Relaxed point defects in Sc2Al2C3 (R-3m)

Each is one defect in a periodic cell, named by the atoms that it adds and removes. Nearby atoms may have rearranged, and its site needn't be the most stable one. Unless it was free, the lattice is the bulk crystal's, which may come from another functional.

One Sc vacancy (Al18C27Sc17, charge -3), loosely relaxed in r2SCAN:
62
Lattice="-1.6879 4.8727 -8.548 -3.3759 3.8982 8.548 5.0638 8.7708 0" pbc="T T T"
C -1.679 4.88 -8.53
C 0.002 7.8 -8.531
C 1.693 10.723 -8.532
C -0.001 5.85 -5.557
C 1.674 8.754 -5.578
C 3.39 11.684 -5.589
Al 1.692 10.713 -5.15
Al -1.679 4.879 -5.136
Al 0.005 7.79 -5.113
Al 0.008 5.853 -3.361
Al -1.681 8.764 -3.413
Al 1.693 8.774 -3.404
Al -0.022 11.684 -3.435
Al 3.422 11.678 -3.423
Al 1.696 14.665 -3.423
C 1.705 10.731 -3
C 0.018 13.653 -2.999
C -1.679 4.877 -2.948
C -3.373 7.824 -2.944
C 0.027 7.808 -2.934
C -1.681 10.725 -2.9
Sc -3.397 9.736 -1.259
Sc 3.377 9.74 -1.253
Sc 1.696 6.832 -1.243
Sc -0.012 9.731 -1.23
Sc -1.709 12.669 -1.23
Sc 1.726 12.694 -1.193
Sc -0.007 15.599 -1.25
Sc -0.065 3.933 -1.128
Sc -1.693 6.756 -1.139
C 0.119 5.919 -0.067
C 3.371 11.562 -0.071
C 1.574 14.683 -0.068
C -1.684 8.771 0.017
C 1.692 8.777 0.015
C 0.002 11.696 -0.004
Sc -0.025 1.966 1.217
Sc 1.663 4.886 1.225
Sc -3.373 7.767 1.216
Sc 0 7.771 1.23
Sc 3.383 7.8 1.219
Sc -1.675 10.725 1.245
Sc 1.731 10.755 1.221
Sc 0.048 13.665 1.214
C 0.046 3.868 3.049
C 1.658 6.807 2.954
C -1.693 6.882 3.045
C -0.024 9.747 2.97
C 3.372 9.765 2.96
C 1.625 12.634 3.015
Al -1.686 3.023 3.303
Al -3.288 5.799 3.301
Al -0.085 5.8 3.303
Al -1.692 8.782 3.436
Al 1.682 8.778 3.398
Al -0.014 11.688 3.42
Al -1.693 6.834 5.134
Al 0.003 9.748 5.147
Al 1.684 12.669 5.104
C -3.348 5.835 5.604
C -1.665 8.787 5.613
C 0.002 11.694 5.596

One Al vacancy (Al17C27Sc18, charge -3), loosely relaxed in r2SCAN:
62
Lattice="-1.6879 4.8727 -8.548 -3.3759 3.8982 8.548 5.0638 8.7708 0" pbc="T T T"
C 0.067 5.888 -5.667
C 3.368 11.59 -5.663
C 1.674 8.766 -5.595
Al 0.013 7.782 -5.14
Al 1.704 10.712 -5.145
Al -0.135 5.772 -3.563
Al 3.374 11.869 -3.581
Al 1.837 14.533 -3.579
Al -1.689 8.762 -3.413
Al 1.682 8.78 -3.414
Al 0.013 11.704 -3.416
C -3.359 7.771 -2.98
C 0.004 7.775 -2.989
C -1.676 10.728 -2.964
C 1.722 10.748 -2.99
C 0.041 13.659 -2.989
C -1.674 4.881 -2.72
Sc 1.659 6.811 -1.262
Sc 3.372 9.786 -1.252
Sc 1.714 12.69 -1.256
Sc 0.028 15.574 -1.252
Sc -0.048 3.895 -1.229
Sc -1.719 6.788 -1.228
Sc -3.39 9.74 -1.202
Sc -0.02 9.746 -1.217
Sc -1.699 12.657 -1.216
C 1.685 2.922 0.003
C 0.005 5.849 0.036
C 3.368 5.854 -0.015
C -1.691 8.773 0.002
C 1.688 8.766 -0.016
C -0.002 11.693 -0.011
C 3.373 11.69 0.027
C 1.682 14.619 0.028
Sc 1.696 4.872 1.237
Sc 0.004 7.803 1.235
Sc 0.005 13.663 1.249
Sc -1.682 4.877 1.265
Sc 3.447 7.838 1.329
Sc -1.692 10.719 1.266
Sc 1.707 10.717 1.251
Sc -0.007 1.859 1.372
Sc -3.457 7.838 1.376
C 3.282 9.793 2.888
C -0.015 3.891 2.973
C -1.704 6.817 2.973
C 1.672 6.816 2.966
C -0.012 9.737 2.954
C 1.68 12.667 2.963
Al -1.713 2.908 3.408
Al -3.404 5.834 3.409
Al -0.005 5.845 3.415
Al -1.695 8.792 3.408
Al 1.69 8.791 3.404
Al 0 11.694 3.409
Al -1.699 6.828 5.135
Al 0.004 9.738 5.134
Al 1.701 12.678 5.139
C -3.391 5.874 5.568
C -1.703 8.785 5.56
C 0.013 11.702 5.568
C -3.376 3.9 8.54

One interstitial C atom (Al18C28Sc18, charge +2), loosely relaxed in r2SCAN:
64
Lattice="-1.6879 4.8727 -8.548 -3.3759 3.8982 8.548 5.0638 8.7708 0" pbc="T T T"
C 0.034 5.828 -5.571
C 1.656 8.766 -5.605
C 3.375 11.668 -5.579
Al -1.659 4.864 -5.199
Al -0.016 7.778 -5.148
Al 1.677 10.719 -5.142
Al 1.639 8.756 -3.46
Al 3.376 11.74 -3.46
Al 0.009 5.837 -3.421
Al -1.696 8.751 -3.412
Al -0.011 11.711 -3.418
Al 1.729 14.614 -3.429
C -0.013 7.787 -2.964
C 1.671 10.742 -3.01
C -1.664 4.885 -2.941
C -3.388 7.8 -2.933
C -1.673 10.709 -2.935
C 0.03 13.661 -2.941
Sc 3.071 9.9 -1.404
Sc -0.022 3.895 -1.271
Sc 1.683 6.818 -1.269
Sc -3.292 9.784 -1.265
Sc 0.018 15.489 -1.256
Sc -1.662 6.797 -1.248
Sc -0.061 9.751 -1.241
Sc -1.697 12.672 -1.231
Sc 1.646 12.705 -1.25
C 4.667 9.013 -0.428
C -3.358 5.834 0.011
C 0.009 5.846 0.002
C 3.385 5.873 -0.002
C -1.683 8.767 0.007
C 1.682 8.774 -0.005
C -3.386 11.667 0.003
C -0.009 11.693 0
C 3.359 11.707 -0.01
C -4.668 8.528 0.43
Sc 1.698 4.867 1.233
Sc 0.06 7.789 1.241
Sc 1.663 10.744 1.249
Sc -0.019 2.052 1.259
Sc -1.646 4.835 1.252
Sc 3.292 7.756 1.266
Sc -1.685 10.723 1.271
Sc 0.021 13.645 1.27
Sc -3.072 7.641 1.405
C -0.03 3.879 2.944
C 1.672 6.832 2.936
C 3.388 9.74 2.935
C 1.664 12.656 2.942
C -1.671 6.799 3.012
C 0.013 9.752 2.965
Al -1.73 2.926 3.431
Al 0.01 5.83 3.42
Al 1.696 8.789 3.414
Al -0.009 11.703 3.422
Al -3.376 5.8 3.461
Al -1.64 8.785 3.461
Al -1.678 6.822 5.143
Al 0.016 9.763 5.149
Al 1.659 12.675 5.2
C -3.376 5.872 5.58
C -1.656 8.774 5.607
C -0.034 11.713 5.572

One interstitial C atom (Al18C28Sc18, charge +4), loosely relaxed in r2SCAN:
64
Lattice="-1.6879 4.8727 -8.548 -3.3759 3.8982 8.548 5.0638 8.7708 0" pbc="T T T"
Sc 1.682 12.321 -6.946
C -0.006 5.85 -5.637
C 1.689 8.719 -5.591
C 3.354 11.702 -5.581
Al -1.69 4.964 -5.16
Al 0.005 7.786 -5.146
Al 1.692 10.597 -5.033
Al 3.384 11.837 -3.518
Al 0.006 5.877 -3.409
Al 1.7 8.7 -3.394
Al -1.67 8.766 -3.415
Al 0.002 11.719 -3.402
Al 1.686 14.661 -3.412
C -1.679 4.945 -2.961
C 1.72 10.732 -2.97
C -3.367 7.839 -2.921
C 0.017 7.812 -2.915
C -1.68 10.723 -2.924
C 0.014 13.663 -2.931
Sc 3.393 10.109 -1.611
Sc 0.012 3.961 -1.258
Sc -1.691 6.852 -1.257
Sc -3.311 9.797 -1.296
Sc -0.028 9.774 -1.258
Sc 1.675 12.737 -1.253
Sc 1.728 6.74 -1.233
Sc -1.681 12.65 -1.235
Sc -0.049 15.534 -1.249
C -1.68 3.012 -0.045
C -3.404 5.905 0.007
C 0.038 5.908 0.01
C -1.682 8.78 -0.002
C 2.037 8.789 -0.035
C 3.384 8.788 0.001
C 4.73 8.771 0.037
C 0.039 11.657 -0.012
C -1.685 14.549 0.039
Sc -0.03 2.05 1.227
Sc -1.684 4.912 1.23
Sc 1.748 10.8 1.244
Sc 0.025 13.596 1.248
Sc 1.686 4.829 1.253
Sc -3.337 7.79 1.253
Sc -0.05 7.766 1.29
Sc -1.672 10.71 1.252
C 0.003 3.893 2.949
C -1.684 6.839 2.922
C 0.002 9.724 2.918
C 1.685 12.67 2.927
C 1.697 6.806 2.984
C 3.35 9.771 2.969
Al -1.686 2.946 3.421
Al -3.367 5.843 3.397
Al 0.002 5.834 3.42
Al -1.695 8.796 3.409
Al 1.683 8.797 3.429
Al 0.013 11.673 3.408
Al -1.677 6.856 5.121
Al 0.008 9.743 5.123
Al 1.705 12.663 5.114
C -3.372 5.884 5.561
C -1.68 8.796 5.595
C 0.036 11.691 5.576
C -1.715 6.782 8.534

One interstitial C atom (Al18C28Sc18, charge -2), loosely relaxed in r2SCAN:
64
Lattice="-1.6879 4.8727 -8.548 -3.3759 3.8982 8.548 5.0638 8.7708 0" pbc="T T T"
C -1.644 4.899 -8.422
C 1.594 8.774 -5.678
C -0.031 5.837 -5.587
C 3.346 11.682 -5.598
Al -1.71 4.864 -5.173
Al -0.047 7.787 -5.188
Al 1.666 10.717 -5.209
Al 1.599 8.792 -3.519
Al -0.004 5.845 -3.44
Al -1.74 8.754 -3.429
Al -0.021 11.672 -3.445
Al 3.348 11.683 -3.44
Al 1.651 14.601 -3.441
C -1.698 4.871 -2.984
C -3.431 7.781 -2.999
C -0.029 7.805 -2.981
C -1.704 10.706 -3.007
C 1.679 10.702 -3.006
C -0.024 13.623 -2.996
Sc -0.015 3.901 -1.253
Sc -1.696 6.803 -1.252
Sc 1.729 6.839 -1.276
Sc -0.011 9.715 -1.261
Sc -1.719 12.665 -1.263
Sc -3.428 9.716 -1.233
Sc 1.666 12.662 -1.237
Sc 0.045 15.585 -1.167
Sc 3.401 9.82 -1.139
C -1.707 2.956 0.033
C -0.033 5.827 -0.025
C -1.713 8.757 -0.047
C 1.633 8.791 0.048
C -0.016 11.687 -0.037
C -1.697 14.563 0.034
C 1.691 14.606 0.011
Sc -0.007 1.961 1.239
Sc -1.683 4.879 1.232
Sc 1.689 4.885 1.184
Sc -3.376 7.779 1.233
Sc 0.007 7.785 1.181
Sc 3.384 7.796 1.206
Sc -1.72 10.696 1.153
Sc 1.668 10.715 1.2
Sc -0.014 13.625 1.203
C 1.651 6.793 2.934
C -0.049 9.646 2.859
C 1.618 12.635 2.922
C -0.062 3.873 2.951
C -1.743 6.775 2.95
C 3.343 9.733 2.954
Al -0.079 11.636 3.233
Al -1.735 8.726 3.341
Al 1.679 8.74 3.321
Al -1.752 2.914 3.394
Al -3.419 5.802 3.392
Al -0.027 5.828 3.386
Al -0.035 9.593 4.997
Al -1.729 6.78 5.117
C -0.215 11.51 5.133
Al 1.589 12.624 5.142
C -3.415 5.815 5.551
C -1.707 8.724 5.567
C 0.144 11.846 6.44
C -1.711 6.807 8.505

One interstitial C atom (Al18C28Sc18, charge -1, atomic moments summing to 0.6 μB), loosely relaxed in r2SCAN:
64
Lattice="-1.6879 4.8727 -8.548 -3.3759 3.8982 8.548 5.0638 8.7708 0" pbc="T T T"
C -1.655 4.906 -8.423
C 1.613 8.774 -5.673
C -0.028 5.84 -5.587
C 3.339 11.682 -5.609
Al -1.712 4.864 -5.177
Al -0.046 7.788 -5.185
Al 1.668 10.718 -5.197
Al 1.597 8.79 -3.513
Al -0.005 5.841 -3.441
Al -1.737 8.754 -3.428
Al -0.022 11.666 -3.447
Al 3.351 11.686 -3.437
Al 1.652 14.602 -3.441
C -1.701 4.871 -2.985
C -3.428 7.781 -2.998
C -0.027 7.802 -2.971
C -1.703 10.705 -2.995
C 1.679 10.7 -3.005
C -0.016 13.611 -2.993
Sc -0.016 3.906 -1.262
Sc -1.698 6.797 -1.261
Sc 1.723 6.832 -1.289
Sc -0.021 9.714 -1.257
Sc -1.722 12.652 -1.26
Sc -3.419 9.723 -1.23
Sc 1.664 12.661 -1.237
Sc 0.035 15.584 -1.173
Sc 3.392 9.844 -1.129
C 1.659 2.907 -0.031
C -1.7 2.975 0.038
C -0.024 5.836 -0.035
C -1.722 8.75 -0.041
C 1.63 8.797 0.038
C -0.017 11.686 -0.028
C -1.699 14.571 -0.006
C 1.686 14.613 0.004
Sc -0.003 1.966 1.248
Sc -1.677 4.887 1.229
Sc 1.688 4.886 1.187
Sc -3.385 7.78 1.224
Sc 0.01 7.783 1.183
Sc 3.385 7.799 1.198
Sc -1.726 10.687 1.158
Sc 1.67 10.709 1.205
Sc -0.019 13.622 1.206
C -1.744 6.774 2.947
C 1.652 6.786 2.926
C -0.041 9.64 2.862
C 3.34 9.731 2.946
C 1.61 12.636 2.938
C -0.06 3.876 2.953
Al -0.071 11.622 3.248
Al -1.742 8.719 3.334
Al 1.689 8.731 3.322
Al -1.751 2.911 3.394
Al -3.426 5.811 3.392
Al -0.029 5.828 3.387
Al -0.039 9.538 4.987
Al -1.727 6.781 5.113
Al 1.618 12.652 5.145
C -0.231 11.447 5.169
C -3.408 5.832 5.555
C -1.716 8.712 5.577
C 0.164 11.937 6.397

One interstitial Sc atom (Al18C27Sc19, charge +3), loosely relaxed in r2SCAN:
64
Lattice="-1.6879 4.8727 -8.548 -3.3759 3.8982 8.548 5.0638 8.7708 0" pbc="T T T"
C 0.002 7.786 -8.517
C 3.368 13.639 -8.523
C 1.704 8.766 -5.599
C 3.386 11.67 -5.594
C -0.016 5.842 -5.494
Al -1.701 4.867 -5.155
Al 0.013 7.797 -5.181
Al 1.69 10.717 -5.137
Al -1.635 8.753 -3.461
Al 0.004 5.851 -3.417
Al 1.682 8.776 -3.406
Al -0.005 11.693 -3.433
Al 3.378 11.7 -3.414
Al 1.691 14.619 -3.413
C -3.361 7.82 -2.952
C -1.692 10.717 -2.966
C 1.695 10.728 -2.953
C 0.01 13.645 -2.953
C -1.68 4.878 -2.944
C 0.018 7.803 -2.943
Sc -3.35 9.761 -1.585
Sc 0.002 3.914 -1.259
Sc -1.676 6.819 -1.259
Sc 1.68 6.819 -1.258
Sc 0.013 9.73 -1.261
Sc -1.695 12.691 -1.26
Sc 1.679 12.666 -1.308
Sc 3.352 9.731 -1.239
Sc -0.025 15.582 -1.239
C -0.009 5.843 -0.005
C -1.697 8.78 0.031
C 1.684 8.781 -0.003
C 0.05 11.724 -0.029
C 3.327 11.725 -0.02
C -1.683 14.611 -0.004
C 1.689 14.563 -0.022
Sc -3.396 9.735 0.893
Sc -1.685 4.874 1.224
Sc 1.698 4.891 1.231
Sc 0.019 7.795 1.23
Sc 3.368 7.791 1.241
Sc 1.685 10.729 1.246
Sc 0.006 13.635 1.246
Sc -0.358 2.162 1.314
Sc -3.373 7.382 1.31
Sc -1.34 10.921 1.28
C 1.678 6.818 2.947
C 0.001 9.764 2.95
C -0.032 3.888 2.955
C -1.714 6.803 2.955
C 3.357 9.769 2.954
C 1.665 12.658 2.98
Al -0.007 5.844 3.39
Al -1.683 8.783 3.368
Al 1.685 8.775 3.411
Al -1.735 2.951 3.483
Al -3.376 5.795 3.482
Al 0.015 11.703 3.477
Al -1.677 6.877 5.087
Al 0 9.738 5.141
Al 1.65 12.649 5.153
C -3.348 5.848 5.596
C -1.674 8.782 5.604
C 0 11.693 5.615

One interstitial Al atom (Al19C27Sc18, charge +3), loosely relaxed in r2SCAN:
64
Lattice="-1.6879 4.8727 -8.548 -3.3759 3.8982 8.548 5.0638 8.7708 0" pbc="T T T"
C -1.614 4.918 -8.454
C 0 7.703 -8.445
C -0.015 5.842 -5.617
C 1.701 8.764 -5.592
C 3.384 11.671 -5.596
Al -1.697 4.87 -5.172
Al 0.006 7.794 -5.195
Al 1.689 10.717 -5.137
Al -1.648 8.759 -3.46
Al 0.004 5.851 -3.428
Al 1.68 8.776 -3.406
Al -0.007 11.692 -3.429
Al 3.38 11.699 -3.421
Al 1.692 14.623 -3.421
C -1.673 4.882 -2.971
C 0.01 7.795 -2.96
C -1.688 10.718 -2.959
C 1.695 10.728 -2.951
C 0.012 13.645 -2.951
C -3.362 7.817 -2.948
Sc -3.36 9.758 -1.521
Sc -0.005 3.903 -1.253
Sc -1.689 6.82 -1.254
Sc 1.681 6.818 -1.255
Sc 0.005 9.737 -1.251
Sc -1.697 12.681 -1.251
Sc 1.675 12.665 -1.315
Sc 3.356 9.738 -1.236
Sc -0.018 15.585 -1.234
C -0.006 5.846 -0.013
C 1.686 8.775 -0.007
C 0.045 11.722 -0.043
C 3.325 11.726 -0.031
C -1.684 14.613 -0.007
C 1.69 14.562 -0.033
C -1.768 8.821 0.105
Al -3.381 9.742 0.913
Sc -1.686 4.874 1.216
Sc 1.699 4.882 1.241
Sc 0.013 7.802 1.244
Sc 3.377 7.795 1.249
Sc 1.684 10.733 1.236
Sc 0.011 13.634 1.24
Sc -0.344 2.154 1.302
Sc -3.372 7.397 1.302
Sc -1.34 10.918 1.29
C 1.678 6.818 2.945
C -0.033 3.891 2.954
C -1.713 6.8 2.955
C -0.001 9.763 2.958
C 3.356 9.767 2.951
C 1.666 12.658 2.971
Al -0.007 5.844 3.392
Al -1.688 8.779 3.353
Al 1.685 8.775 3.412
Al -1.733 2.95 3.476
Al -3.376 5.795 3.476
Al 0.019 11.705 3.481
Al -1.678 6.863 5.089
Al -0.001 9.736 5.143
Al 1.661 12.654 5.156
C -3.352 5.849 5.599
C -1.685 8.779 5.586
C 0.005 11.696 5.622

C in place of one Sc atom (Al18C28Sc17, charge +1), relaxed in r2SCAN:
63
Lattice="-1.6879 4.8727 -8.548 -3.3759 3.8982 8.548 5.0638 8.7708 0" pbc="T T T"
C -1.686 4.877 -8.519
C 0 7.808 -8.51
C 1.696 10.721 -8.531
C -0.007 5.844 -5.594
C 1.677 8.754 -5.569
C 3.395 11.665 -5.617
Al -1.695 4.87 -5.144
Al 0.022 7.773 -5.081
Al 1.688 10.712 -5.149
Al -0.052 11.666 -3.459
Al 3.429 11.666 -3.459
Al 1.691 14.684 -3.46
Al -0.017 5.839 -3.384
Al -1.692 8.786 -3.425
Al 1.686 8.785 -3.372
C -1.696 4.866 -3.009
C 1.702 10.739 -2.96
C 0.026 13.647 -2.958
C 0.019 7.784 -2.886
C -1.69 10.719 -2.87
C -3.366 7.815 -2.835
Sc 0.037 3.855 -1.272
Sc -1.708 6.881 -1.27
Sc 1.654 12.652 -1.326
Sc 1.707 6.832 -1.245
Sc -3.378 9.743 -1.248
Sc 3.389 9.733 -1.238
Sc -0.028 9.756 -1.232
Sc -1.697 12.642 -1.231
Sc 0.001 15.608 -1.232
C -1.679 8.765 0.037
C 1.691 8.777 0.017
C 0 11.694 0.008
C -1.705 3.319 0.113
C -3.047 5.637 0.105
C -1.694 4.871 0.2
C -0.373 5.635 0.156
Sc 0.059 1.984 1.277
Sc 1.677 4.814 1.269
Sc -3.315 7.828 1.281
Sc -0.053 7.814 1.269
Sc 3.382 7.797 1.252
Sc -1.672 10.729 1.258
Sc 1.667 10.766 1.25
Sc 0.036 13.603 1.254
C 1.648 6.801 2.944
C 3.358 9.782 2.931
C 0.06 3.849 3.043
C -1.704 6.903 3.043
C -0.02 9.748 2.981
C 1.612 12.629 3.047
Al -1.692 3.031 3.241
Al -3.289 5.794 3.254
Al -0.098 5.793 3.251
Al 1.682 8.776 3.398
Al -1.696 8.804 3.467
Al -0.026 11.68 3.462
Al -1.677 6.814 5.123
Al 1.699 12.673 5.135
Al 0.012 9.739 5.177
C -3.356 5.847 5.706
C -1.689 8.793 5.665
C -0.002 11.694 5.689

C in place of one Al atom (Al17C28Sc18, charge +1), loosely relaxed in r2SCAN:
63
Lattice="-1.6879 4.8727 -8.548 -3.3759 3.8982 8.548 5.0638 8.7708 0" pbc="T T T"
C -1.69 4.871 -5.55
C 1.671 8.773 -5.59
C -0.355 5.645 -5.493
C 3.353 12.094 -5.509
C 2.023 14.402 -5.51
Al -0.064 7.76 -5.138
Al 1.69 10.803 -5.135
Al -0.128 5.774 -3.374
Al -1.695 8.765 -3.404
Al 1.691 8.779 -3.447
Al 0.004 11.697 -3.398
Al 3.385 11.861 -3.386
Al 1.834 14.543 -3.387
C -3.365 7.76 -3.001
C 0.008 7.77 -2.985
C -1.679 10.723 -2.952
C 1.734 10.755 -2.999
C 0.052 13.663 -2.999
C -1.679 4.879 -2.554
Sc 1.665 6.811 -1.262
Sc -0.013 9.711 -1.257
Sc 3.374 9.749 -1.285
Sc -1.724 12.676 -1.255
Sc 0.002 15.59 -1.282
Sc -0.033 3.924 -1.183
Sc -1.682 6.783 -1.185
Sc -3.38 9.747 -1.237
Sc 1.721 12.689 -1.231
C -1.695 8.797 0.021
C 1.687 8.778 -0.012
C -3.359 11.676 0.021
C -0.008 11.69 -0.021
C 0.02 5.858 0.054
C 3.371 11.658 0.063
C 1.657 14.634 0.066
Sc -0.005 1.94 1.211
Sc -3.386 7.795 1.213
Sc 3.401 7.809 1.181
Sc -1.645 10.743 1.177
Sc 1.65 10.739 1.163
Sc 0 13.6 1.163
Sc -1.685 4.871 1.299
Sc 1.706 4.885 1.268
Sc 0.021 7.804 1.265
C 1.665 6.81 2.94
C 1.674 12.662 2.944
C -0.018 3.901 2.951
C -1.693 6.807 2.951
C -0.009 9.73 2.957
Al -1.641 2.879 3.417
Al -0.002 5.845 3.421
Al -3.389 5.909 3.416
Al -1.75 8.735 3.414
Al 1.76 8.73 3.415
Al -0.004 11.691 3.409
Al -1.696 6.82 5.145
Al 0.006 9.743 5.102
Al 1.696 12.673 5.11
C -3.401 5.873 5.546
C -1.706 8.79 5.565
C 0.011 11.699 5.576
C 0.004 9.739 8.535
C 1.686 12.667 8.48

Sc in place of one C atom (Al18C26Sc19, charge +1), relaxed in r2SCAN:
63
Lattice="-1.6879 4.8727 -8.548 -3.3759 3.8982 8.548 5.0638 8.7708 0" pbc="T T T"
C -0.027 5.823 -5.582
C 1.683 8.759 -5.622
C 3.37 11.689 -5.596
Al -1.709 4.858 -5.232
Al -0.006 7.796 -5.159
Al 1.696 10.716 -5.155
Al -1.692 8.805 -3.492
Al -0.012 11.686 -3.49
Al 0.009 5.839 -3.431
Al 1.693 8.769 -3.447
Al 3.408 11.702 -3.381
Al 1.705 14.631 -3.379
C -3.37 7.842 -3.002
C -0.002 7.829 -2.994
C -1.665 10.725 -2.987
C 1.674 10.713 -2.992
C -0.016 13.63 -2.991
Sc -1.65 4.889 -1.389
Sc 0.312 3.705 -1.27
Sc 1.663 6.805 -1.279
Sc -1.702 7.181 -1.274
Sc -3.376 9.739 -1.289
Sc 3.358 9.748 -1.27
Sc -0.014 9.752 -1.292
Sc 1.391 12.495 -1.271
Sc -1.688 12.649 -1.291
Sc -0.004 15.576 -1.271
C -1.689 2.968 -0.075
C -3.338 5.815 -0.072
C -0.031 5.829 -0.074
C -1.689 8.826 0.018
C 1.693 8.771 -0.034
C -3.326 11.662 0.022
C -0.054 11.657 -0.005
Sc 0.009 1.94 1.202
Sc 1.716 4.871 1.2
Sc -3.371 7.805 1.206
Sc 0.017 7.808 1.202
Sc 3.365 7.785 1.18
Sc 1.696 10.704 1.209
Sc -0.001 13.655 1.213
Sc -1.693 4.864 1.346
Sc -1.66 10.731 1.26
C -0.02 3.899 2.922
C -1.694 6.8 2.92
C 1.691 6.821 2.904
C -0.007 9.75 2.922
C 1.687 12.665 2.909
C 3.369 9.736 2.95
Al 0.022 5.854 3.349
Al -1.697 2.905 3.407
Al -3.389 5.84 3.408
Al -1.679 8.758 3.385
Al 1.689 8.773 3.393
Al 0.012 11.699 3.389
Al -1.654 6.794 5.056
Al 0.002 9.745 5.102
Al 1.694 12.668 5.12
C -3.324 5.819 5.546
C -1.649 8.74 5.549
C 0.011 11.695 5.553
C -3.365 3.903 8.532
C 0.012 9.743 8.517

Sc in place of one C atom (Al18C26Sc19, charge +3), loosely relaxed in r2SCAN:
63
Lattice="-1.6879 4.8727 -8.548 -3.3759 3.8982 8.548 5.0638 8.7708 0" pbc="T T T"
C 1.678 8.765 -5.604
C 3.37 11.691 -5.564
C -0.023 5.83 -5.544
Al -1.708 4.859 -5.243
Al -0.017 7.809 -5.161
Al 1.689 10.719 -5.148
Al -1.702 8.822 -3.494
Al -0.027 11.679 -3.498
Al 0.048 5.86 -3.447
Al 1.697 8.762 -3.439
Al 3.41 11.67 -3.378
Al 1.684 14.643 -3.367
C -3.364 7.847 -2.987
C -0.024 7.815 -2.972
C -1.665 10.726 -2.974
C 1.66 10.726 -2.964
C -0.013 13.611 -2.967
Sc 0.356 3.697 -1.267
Sc 1.679 6.82 -1.264
Sc -1.688 7.221 -1.278
Sc -3.38 9.742 -1.259
Sc 0.003 9.746 -1.267
Sc 3.362 9.752 -1.258
Sc 1.348 12.477 -1.288
Sc -1.682 12.666 -1.269
Sc -0.002 15.575 -1.257
Sc -1.678 4.871 -1.221
C -1.696 2.961 -0.067
C -3.342 5.815 -0.064
C -0.029 5.821 -0.088
C -5.057 8.772 0.008
C -1.702 8.826 0.033
C 1.687 8.769 -0.018
C -3.329 11.648 0.04
C -0.043 11.665 0.03
Sc 0.009 1.942 1.23
Sc 1.731 4.88 1.233
Sc -3.374 7.794 1.232
Sc 0.03 7.816 1.227
Sc 3.367 7.789 1.208
Sc 1.705 10.72 1.244
Sc 0.009 13.652 1.245
Sc -1.66 10.725 1.288
Sc -1.68 4.87 1.413
C -0.028 3.904 2.922
C -1.692 6.791 2.918
C 1.688 6.82 2.91
C -0.009 9.734 2.938
C 1.68 12.659 2.91
C 3.371 9.736 2.981
Al -1.7 2.905 3.43
Al -3.389 5.837 3.426
Al 0.025 5.857 3.354
Al -1.679 8.741 3.39
Al 1.69 8.768 3.402
Al 0.009 11.692 3.405
Al -1.647 6.78 5.061
Al 0 9.748 5.11
Al 1.69 12.665 5.134
C -3.321 5.822 5.558
C -1.669 8.733 5.57
C 0.009 11.693 5.567
C 0.001 9.738 8.534

Sc in place of one C atom (Al18C26Sc19, charge +5), loosely relaxed in r2SCAN:
63
Lattice="-1.6879 4.8727 -8.548 -3.3759 3.8982 8.548 5.0638 8.7708 0" pbc="T T T"
C -0.041 5.828 -5.574
C 1.683 8.743 -5.628
C 3.364 11.655 -5.638
Al -1.723 4.85 -5.194
Al 0.003 7.776 -5.212
Al 1.678 10.681 -5.151
Al -1.638 8.721 -3.507
Al -0.009 11.69 -3.453
Al -0.025 5.832 -3.447
Al 1.658 8.746 -3.439
Al 3.363 11.698 -3.445
Al 1.688 14.601 -3.442
C -1.7 4.861 -2.974
C -3.379 7.81 -2.965
C -0.002 7.778 -2.969
C -1.709 10.708 -2.998
C 1.681 10.705 -2.97
C -0.017 13.647 -2.967
Sc -3.255 9.815 -1.681
Sc -0.026 3.885 -1.291
Sc -1.708 6.804 -1.297
Sc 1.663 6.809 -1.294
Sc 0.005 9.73 -1.289
Sc 3.252 9.777 -1.295
Sc -1.702 12.677 -1.283
Sc 1.669 12.656 -1.318
Sc -0.034 15.476 -1.296
C -0.004 11.686 -0.06
C 1.607 2.827 0.016
C -0.031 5.831 -0.018
C -1.808 8.745 0.017
C 1.688 8.772 -0.025
C 3.307 11.693 -0.046
C 1.654 14.558 -0.047
Sc -3.561 9.639 0.798
Sc -1.716 4.85 1.195
Sc 1.667 4.877 1.204
Sc 0.002 7.772 1.203
Sc 1.662 10.717 1.243
Sc -0.018 13.616 1.239
Sc 3.263 7.731 1.282
Sc -1.424 10.873 1.259
Sc -0.362 2.253 1.373
Sc -3.298 7.336 1.364
C -0.052 3.88 2.935
C -1.731 6.788 2.934
C 1.676 6.812 2.901
C -0.026 9.754 2.921
C 3.336 9.755 2.913
C 1.641 12.645 2.938
Al -1.707 8.784 3.334
Al -0.019 5.837 3.364
Al 1.65 8.777 3.399
Al 0.001 11.693 3.447
Al -1.784 2.946 3.48
Al -3.403 5.757 3.478
Al -1.708 6.89 5.04
Al -0.039 9.732 5.108
Al 1.624 12.632 5.184
C -3.362 5.835 5.582
C -1.704 8.776 5.581
C -0.026 11.678 5.617
C -0.001 9.747 8.522
